Relaxed surfaces of Al5W11Ti2 (P2/m)

Miller indices refer to the conventional cell with roughly a = 4.5 Å, b = 3.2 Å, c = 20.4 Å, beta = 94.7°. A slab's termination, or an adsorbate's site, needn't be the most stable one. Unless it was free, the lattice is the bulk crystal's, which may come from another functional.

A (001) slab (5 Al, 2 Ti and 11 W atoms), relaxed in RPBE:
18
Lattice="3.2191 0 0 0 4.4815 0 0 0 32.6303" pbc="T T F"
Al 1.61 1.85 7.355
Al 0 4.09 7.36
W 0 2.235 9.541
W 1.61 0 9.6
W 0 0.005 11.83
Ti 1.61 2.243 11.831
W 1.61 0.002 14.03
W 0 2.243 14.155
Al 0 0 16.315
W 1.61 2.241 16.315
W 0 2.239 18.476
W 1.61 4.48 18.6
Ti 1.61 2.238 20.799
W 0 4.477 20.801
W 1.61 0 23.03
W 0 2.247 23.089
Al 0 0.391 25.27
Al 1.61 2.632 25.276

A (001) slab with H added as an adsorbate (20 Al, 1 H, 8 Ti and 44 W atoms), relaxed in RPBE with the first 40 atoms held:
73
Lattice="6.4381 4.4815 0 -6.4381 4.4815 0 0 0 32.6303" pbc="T T F"
Al -1.61 1.85 6.105
Al 1.61 1.85 6.105
Al -3.219 4.09 6.11
Al 0 4.09 6.11
Al 3.219 4.09 6.11
Al -1.61 6.331 6.105
Al 1.61 6.331 6.105
Al 0 8.572 6.11
W 0 2.235 8.291
W -3.219 6.716 8.291
W 0 6.716 8.291
W 3.219 6.716 8.291
W -4.829 4.481 8.35
W -1.61 4.481 8.35
W 1.61 4.481 8.35
W 4.829 4.481 8.35
W 0 0.005 10.58
Ti -1.61 2.243 10.581
Ti 1.61 2.243 10.581
W -3.219 4.486 10.58
W 0 4.486 10.58
W 3.219 4.486 10.58
Ti -1.61 6.725 10.581
Ti 1.61 6.725 10.581
W -4.829 4.483 12.78
W -1.61 4.483 12.78
W 1.61 4.483 12.78
W 4.829 4.483 12.78
W -3.219 2.243 12.905
W 0 2.243 12.905
W 3.219 2.243 12.905
W 0 6.724 12.905
Al 0 0 15.065
W -1.61 2.241 15.065
W 1.61 2.241 15.065
Al -3.219 4.482 15.065
Al 0 4.482 15.065
Al 3.219 4.482 15.065
W -1.61 6.722 15.065
W 1.61 6.722 15.065
W 0 2.237 17.229
W 3.219 2.241 17.229
W -0.001 6.721 17.228
W 3.22 6.719 17.227
W -1.612 4.478 17.35
W -4.831 4.482 17.356
W 1.613 4.477 17.355
W 4.829 4.477 17.357
Ti -1.611 2.232 19.538
W -3.224 4.479 19.548
W 0.007 4.472 19.545
Ti 1.605 6.72 19.547
Ti 1.617 2.239 19.566
W -6.432 4.477 19.568
W 3.222 4.471 19.57
Ti -1.605 6.722 19.554
W -1.605 4.463 21.724
W -4.826 4.483 21.812
W 1.608 4.489 21.796
W 4.838 4.482 21.8
W -0.013 6.72 21.844
W 3.211 6.717 21.813
W 0.031 2.245 21.87
W 3.212 2.263 21.889
Al -1.624 2.615 23.94
Al -3.113 4.855 23.959
Al -0.078 4.884 23.996
Al 3.213 4.913 24.035
Al 1.623 7.151 24.015
Al 0.099 0.458 24.097
Al 1.616 2.705 24.087
Al -1.573 7.175 24.068
H 1.108 1.581 25.293

A (001) slab with H added as an adsorbate (20 Al, 1 H, 8 Ti and 44 W atoms), relaxed in RPBE with the first 40 atoms held:
73
Lattice="6.4381 4.4815 0 -6.4381 4.4815 0 0 0 32.6303" pbc="T T F"
Al -1.61 1.85 6.105
Al 1.61 1.85 6.105
Al -3.219 4.09 6.11
Al 0 4.09 6.11
Al 3.219 4.09 6.11
Al -1.61 6.331 6.105
Al 1.61 6.331 6.105
Al 0 8.572 6.11
W 0 2.235 8.291
W -3.219 6.716 8.291
W 0 6.716 8.291
W 3.219 6.716 8.291
W -4.829 4.481 8.35
W -1.61 4.481 8.35
W 1.61 4.481 8.35
W 4.829 4.481 8.35
W 0 0.005 10.58
Ti -1.61 2.243 10.581
Ti 1.61 2.243 10.581
W -3.219 4.486 10.58
W 0 4.486 10.58
W 3.219 4.486 10.58
Ti -1.61 6.725 10.581
Ti 1.61 6.725 10.581
W -4.829 4.483 12.78
W -1.61 4.483 12.78
W 1.61 4.483 12.78
W 4.829 4.483 12.78
W -3.219 2.243 12.905
W 0 2.243 12.905
W 3.219 2.243 12.905
W 0 6.724 12.905
Al 0 0 15.065
W -1.61 2.241 15.065
W 1.61 2.241 15.065
Al -3.219 4.482 15.065
Al 0 4.482 15.065
Al 3.219 4.482 15.065
W -1.61 6.722 15.065
W 1.61 6.722 15.065
W -3.219 2.246 17.224
W 0 2.242 17.23
W 3.219 2.246 17.224
W 0 6.729 17.23
W -4.831 4.487 17.356
W -1.61 4.488 17.356
W 1.61 4.488 17.356
W 4.831 4.487 17.356
W -3.214 4.492 19.543
W 3.214 4.492 19.543
W 0 0.006 19.581
Ti -1.595 2.243 19.553
Ti 1.595 2.243 19.553
W 0 4.489 19.558
Ti -1.594 6.731 19.555
Ti 1.594 6.731 19.555
W -3.226 2.25 21.762
W 3.226 2.25 21.762
W -4.828 4.484 21.813
W -1.63 4.484 21.771
W 1.63 4.484 21.771
W 4.828 4.484 21.813
W 0 2.225 21.914
W 0 6.715 21.922
Al -1.736 1.903 23.984
Al 1.736 1.903 23.984
Al -3.228 4.111 24.007
Al 0 4.129 23.989
Al 3.228 4.111 24.007
Al -1.72 6.338 24
Al 1.72 6.338 24
Al 0 8.599 24.073
H 0 0.089 25.621

A (001) slab (20 Al, 8 Ti and 44 W atoms), relaxed in RPBE with the first 40 atoms held:
72
Lattice="6.4381 4.4815 0 -6.4381 4.4815 0 0 0 32.6303" pbc="T T F"
Al -1.61 1.85 6.105
Al 1.61 1.85 6.105
Al -3.219 4.09 6.11
Al 0 4.09 6.11
Al 3.219 4.09 6.11
Al -1.61 6.331 6.105
Al 1.61 6.331 6.105
Al 0 8.572 6.11
W 0 2.235 8.291
W -3.219 6.716 8.291
W 0 6.716 8.291
W 3.219 6.716 8.291
W -4.829 4.481 8.35
W -1.61 4.481 8.35
W 1.61 4.481 8.35
W 4.829 4.481 8.35
W 0 0.005 10.58
Ti -1.61 2.243 10.581
Ti 1.61 2.243 10.581
W -3.219 4.486 10.58
W 0 4.486 10.58
W 3.219 4.486 10.58
Ti -1.61 6.725 10.581
Ti 1.61 6.725 10.581
W -4.829 4.483 12.78
W -1.61 4.483 12.78
W 1.61 4.483 12.78
W 4.829 4.483 12.78
W -3.219 2.243 12.905
W 0 2.243 12.905
W 3.219 2.243 12.905
W 0 6.724 12.905
Al 0 0 15.065
W -1.61 2.241 15.065
W 1.61 2.241 15.065
Al -3.219 4.482 15.065
Al 0 4.482 15.065
Al 3.219 4.482 15.065
W -1.61 6.722 15.065
W 1.61 6.722 15.065
W -3.219 2.244 17.227
W 0 2.244 17.227
W 3.219 2.244 17.227
W 0 6.727 17.227
W -4.829 4.487 17.355
W -1.61 4.486 17.355
W 1.61 4.486 17.355
W 4.829 4.487 17.355
W 0 0.006 19.555
Ti -1.609 2.246 19.553
Ti 1.609 2.246 19.553
W -3.22 4.488 19.555
W 0 4.488 19.556
W 3.22 4.488 19.555
Ti -1.609 6.724 19.552
Ti 1.609 6.724 19.552
W 0 2.235 21.842
W -4.83 4.483 21.783
W -1.611 4.482 21.787
W 1.611 4.482 21.787
W 4.83 4.483 21.783
W -3.218 6.718 21.843
W 0 6.718 21.843
W 3.218 6.718 21.843
Al -1.61 1.844 24.028
Al 1.61 1.844 24.028
Al -3.228 4.084 24.023
Al 0 4.077 24.027
Al 3.228 4.084 24.023
Al -1.606 6.319 24.031
Al 1.606 6.319 24.031
Al 0 8.562 24.027
